Relaxed structures: Fm-3m LiCl(100) on C2/m Al2O3(100)

5 cells of LiCl(100) on 4 of Al2O3(100), with [031] along [021]; the film is strained by +2.2% and −1.3% in the plane and −0.1% along its normal. The learned potential PET-MAD placed the film on the substrate, for up to three pairs of terminations. DFT then relaxed up to 6 Å on each side of the interface, with the rest of the substrate held and the rest of the film rigid, and the same atoms of each slab alone.

The interface (64 Al, 40 Cl, 40 Li and 96 O atoms), relaxed in r2SCAN+rVV10:
240
Lattice="5.8057 5.6097 0 -5.8057 5.6097 0 0 0 56" pbc="T T F"
O -4.354 6.749 7.136
O -1.451 6.749 7.136
O 1.452 6.749 7.136
O 4.355 6.749 7.136
O -4.355 4.311 7.16
O -1.452 4.311 7.16
O 1.451 4.311 7.16
O 4.354 4.311 7.16
Al -2.903 5.534 7.394
Al 0 5.534 7.394
Al 2.903 5.534 7.394
Al 0 11.144 7.394
Al -1.451 2.719 7.974
Al 1.452 2.719 7.974
Al -1.451 8.329 7.974
Al 1.452 8.329 7.974
O 0.001 2.703 8.989
O -2.902 8.312 8.989
O 0.001 8.312 8.989
O 2.903 8.312 8.989
O -2.902 5.559 9.213
O 0.001 5.559 9.213
O 2.904 5.559 9.213
O 0.001 11.168 9.213
Al -4.354 5.522 10.18
Al -1.451 5.522 10.18
Al 1.452 5.522 10.18
Al 4.355 5.522 10.18
Al 0.001 2.798 10.871
Al -2.902 8.408 10.871
Al 0.001 8.408 10.871
Al 2.904 8.408 10.871
O -1.451 3.965 10.963
O 1.452 3.965 10.963
O -1.451 9.575 10.963
O 1.452 9.575 10.963
O -1.451 1.454 11.069
O 1.452 1.454 11.069
O -1.451 7.064 11.069
O 1.452 7.064 11.069
O 0 2.636 12.817
O -2.903 8.245 12.817
O 0 8.245 12.817
O 2.903 8.245 12.817
O 0 0.106 12.945
O -2.903 5.715 12.945
O 0 5.715 12.945
O 2.903 5.715 12.945
Al -4.354 6.894 12.987
Al -1.451 6.894 12.987
Al 1.451 6.894 12.987
Al 4.354 6.894 12.987
Al -2.903 4.162 13.755
Al 0 4.162 13.755
Al 2.903 4.162 13.755
Al 0 9.772 13.755
O -1.451 4.113 14.737
O 1.451 4.113 14.737
O -1.451 9.723 14.737
O 1.451 9.723 14.737
O -1.451 1.406 14.845
O 1.451 1.406 14.845
O -1.451 7.016 14.845
O 1.451 7.016 14.845
Al 0 1.357 15.827
Al -2.903 6.966 15.827
Al 0 6.966 15.827
Al 2.903 6.966 15.827
Al -4.354 4.235 16.595
Al -1.451 4.235 16.595
Al 1.451 4.235 16.595
Al 4.354 4.235 16.595
O -2.903 5.413 16.637
O 0 5.413 16.637
O 2.903 5.413 16.637
O 0 11.023 16.637
O -2.903 2.883 16.765
O 0 2.883 16.765
O 2.903 2.883 16.765
O 0 8.493 16.765
O -1.451 4.061 18.519
O 1.451 4.061 18.519
O -1.451 9.671 18.519
O 1.451 9.671 18.519
O -1.451 1.531 18.647
O 1.451 1.531 18.647
O -1.451 7.141 18.647
O 1.451 7.141 18.647
Al 0 2.709 18.689
Al -2.903 8.319 18.689
Al 0 8.319 18.689
Al 2.903 8.319 18.689
Al -4.354 5.587 19.457
Al -1.451 5.587 19.457
Al 1.451 5.587 19.457
Al 4.354 5.587 19.457
O -2.903 5.538 20.438
O 0 5.538 20.438
O 2.903 5.538 20.438
O 0 11.148 20.438
O -2.903 2.831 20.547
O 0 2.831 20.547
O 2.903 2.831 20.547
O 0 8.441 20.547
Al -1.451 2.782 21.529
Al 1.451 2.782 21.529
Al -1.451 8.392 21.529
Al 1.451 8.392 21.529
Al 0 0.05 22.297
Al -2.903 5.66 22.297
Al 0 5.66 22.297
Al 2.903 5.66 22.297
O -4.354 6.838 22.339
O -1.451 6.838 22.339
O 1.451 6.838 22.339
O 4.354 6.838 22.339
O -4.354 4.308 22.467
O -1.451 4.308 22.467
O 1.451 4.308 22.467
O 4.354 4.308 22.467
O -2.9 5.477 24.217
O 0.007 5.487 24.224
O 2.9 5.494 24.228
O -0.006 11.094 24.223
O -2.899 2.963 24.343
O -0.005 2.972 24.335
O 2.9 2.982 24.328
O 0.006 8.583 24.341
Al -1.451 4.139 24.413
Al 1.447 4.145 24.412
Al 1.458 9.747 24.406
Al -1.452 9.753 24.405
Al -0.02 1.416 25.116
Al -2.902 7.027 25.089
Al 0.022 7.024 25.123
Al 2.902 7.024 25.146
O -4.357 6.983 26.049
O -1.449 6.991 26.053
O 1.457 6.996 26.128
O 4.351 6.986 26.121
O -4.34 4.224 26.286
O -1.443 4.225 26.299
O 1.441 4.25 26.296
O 4.344 4.251 26.283
Al -2.894 4.21 27.303
Al 0 4.219 27.323
Al 2.895 4.228 27.296
Al 0.001 9.828 27.267
Al -4.344 7.001 27.852
Al -1.462 7.029 27.858
Al -1.434 1.387 27.959
Al 1.437 7.03 27.973
O 0.026 0.164 28.126
O 0.022 2.617 28.126
O -2.89 5.802 28.099
O -2.917 8.237 28.067
O -0.025 8.263 28.107
O -0.023 5.807 28.157
O 2.887 5.776 28.205
O 2.925 8.254 28.182
Cl 1.205 7.455 30.938
Li 2.403 5.248 31.033
Cl 4.645 6.478 30.98
Li -2.356 3.08 31.072
Cl 0.025 4.155 31.111
Cl -3.516 5.3 31.128
Cl -2.249 8.613 31.111
Li 0.019 9.767 31.091
Li 1.157 1.976 31.298
Li -1.119 6.322 31.273
Cl -2.322 3.03 33.607
Li 0.025 4.16 33.588
Li -3.488 5.261 33.595
Cl 2.359 5.285 33.598
Li 4.634 6.409 33.583
Li 1.208 7.512 33.591
Li -2.277 8.661 33.588
Cl 0.019 9.763 33.597
Cl 1.168 1.913 33.668
Cl -1.121 6.401 33.658
Li 1.182 1.913 36.152
Li -2.302 3.034 36.152
Cl 0.021 4.156 36.152
Cl -3.463 5.278 36.152
Li 2.343 5.278 36.152
Li -1.14 6.4 36.152
Cl 4.665 6.4 36.152
Cl 1.182 7.522 36.152
Cl -2.302 8.644 36.152
Li 0.021 9.766 36.152
Cl 1.182 1.913 38.691
Cl -2.302 3.034 38.691
Li 0.021 4.156 38.691
Li -3.463 5.278 38.691
Cl 2.343 5.278 38.691
Cl -1.14 6.4 38.691
Li 4.665 6.4 38.691
Li 1.182 7.522 38.691
Li -2.302 8.644 38.691
Cl 0.021 9.766 38.691
Li 1.182 1.913 41.23
Li -2.302 3.034 41.23
Cl 0.021 4.156 41.23
Cl -3.463 5.278 41.23
Li 2.343 5.278 41.23
Li -1.14 6.4 41.23
Cl 4.665 6.4 41.23
Cl 1.182 7.522 41.23
Cl -2.302 8.644 41.23
Li 0.021 9.766 41.23
Cl 1.182 1.913 43.769
Cl -2.302 3.034 43.769
Li 0.021 4.156 43.769
Li -3.463 5.278 43.769
Cl 2.343 5.278 43.769
Cl -1.14 6.4 43.769
Li 4.665 6.4 43.769
Li 1.182 7.522 43.769
Li -2.302 8.644 43.769
Cl 0.021 9.766 43.769
Li 1.193 1.921 46.347
Li -2.29 3.043 46.347
Cl 0.019 4.156 46.28
Cl -3.464 5.278 46.28
Li 2.354 5.287 46.347
Li -1.129 6.409 46.347
Cl 4.664 6.4 46.28
Cl 1.181 7.521 46.28
Cl -2.303 8.643 46.28
Li 0.032 9.775 46.347
Li 0.024 4.162 48.705
Li -3.459 5.284 48.705
Li 4.669 6.406 48.705
Li 1.185 7.528 48.705
Li -2.298 8.649 48.705
Cl 1.184 1.913 48.88
Cl -2.299 3.034 48.88
Cl 2.345 5.278 48.88
Cl -1.138 6.4 48.88
Cl 0.023 9.766 48.88

The strained slab of Fm-3m LiCl(100) alone (40 Cl and 40 Li atoms), relaxed in r2SCAN+rVV10:
80
Lattice="5.8057 5.6097 0 -5.8057 5.6097 0 0 0 32" pbc="T T F"
Cl 0.015 4.153 7.086
Cl -3.462 5.268 7.078
Cl 4.667 6.396 7.08
Cl 1.18 7.51 7.081
Cl -2.31 8.642 7.079
Li 1.175 1.919 7.264
Li -2.3 3.028 7.269
Li 2.351 5.271 7.265
Li -1.143 6.402 7.258
Li 0.039 9.769 7.26
Li 0.024 4.157 9.605
Li -3.463 5.275 9.606
Li 4.67 6.4 9.606
Li 1.178 7.517 9.604
Li -2.3 8.638 9.599
Cl 1.18 1.908 9.681
Cl -2.306 3.033 9.682
Cl 2.34 5.278 9.681
Cl -1.144 6.396 9.679
Cl 0.017 9.765 9.675
Li 1.18 1.91 12.193
Li -2.304 3.032 12.193
Cl 0.019 4.154 12.193
Cl -3.465 5.276 12.193
Li 2.341 5.276 12.193
Li -1.142 6.398 12.193
Cl 4.663 6.398 12.193
Cl 1.18 7.52 12.193
Cl -2.304 8.642 12.193
Li 0.019 9.764 12.193
Cl 1.18 1.91 14.732
Cl -2.304 3.032 14.732
Li 0.019 4.154 14.732
Li -3.465 5.276 14.732
Cl 2.341 5.276 14.732
Cl -1.142 6.398 14.732
Li 4.663 6.398 14.732
Li 1.18 7.52 14.732
Li -2.304 8.642 14.732
Cl 0.019 9.764 14.732
Li 1.18 1.91 17.271
Li -2.304 3.032 17.271
Cl 0.019 4.154 17.271
Cl -3.465 5.276 17.271
Li 2.341 5.276 17.271
Li -1.142 6.398 17.271
Cl 4.663 6.398 17.271
Cl 1.18 7.52 17.271
Cl -2.304 8.642 17.271
Li 0.019 9.764 17.271
Cl 1.18 1.91 19.811
Cl -2.304 3.032 19.811
Li 0.019 4.154 19.811
Li -3.465 5.276 19.811
Cl 2.341 5.276 19.811
Cl -1.142 6.398 19.811
Li 4.663 6.398 19.811
Li 1.18 7.52 19.811
Li -2.304 8.642 19.811
Cl 0.019 9.764 19.811
Cl 0.017 4.153 22.322
Cl -3.466 5.275 22.322
Cl 4.662 6.397 22.322
Cl 1.179 7.519 22.322
Cl -2.305 8.641 22.322
Li 1.191 1.919 22.388
Li -2.292 3.041 22.388
Li 2.353 5.285 22.388
Li -1.131 6.407 22.388
Li 0.03 9.773 22.388
Li 0.022 4.16 24.746
Li -3.461 5.281 24.746
Li 4.667 6.403 24.746
Li 1.183 7.525 24.746
Li -2.3 8.647 24.746
Cl 1.182 1.91 24.922
Cl -2.301 3.032 24.922
Cl 2.343 5.276 24.922
Cl -1.14 6.398 24.922
Cl 0.021 9.764 24.922
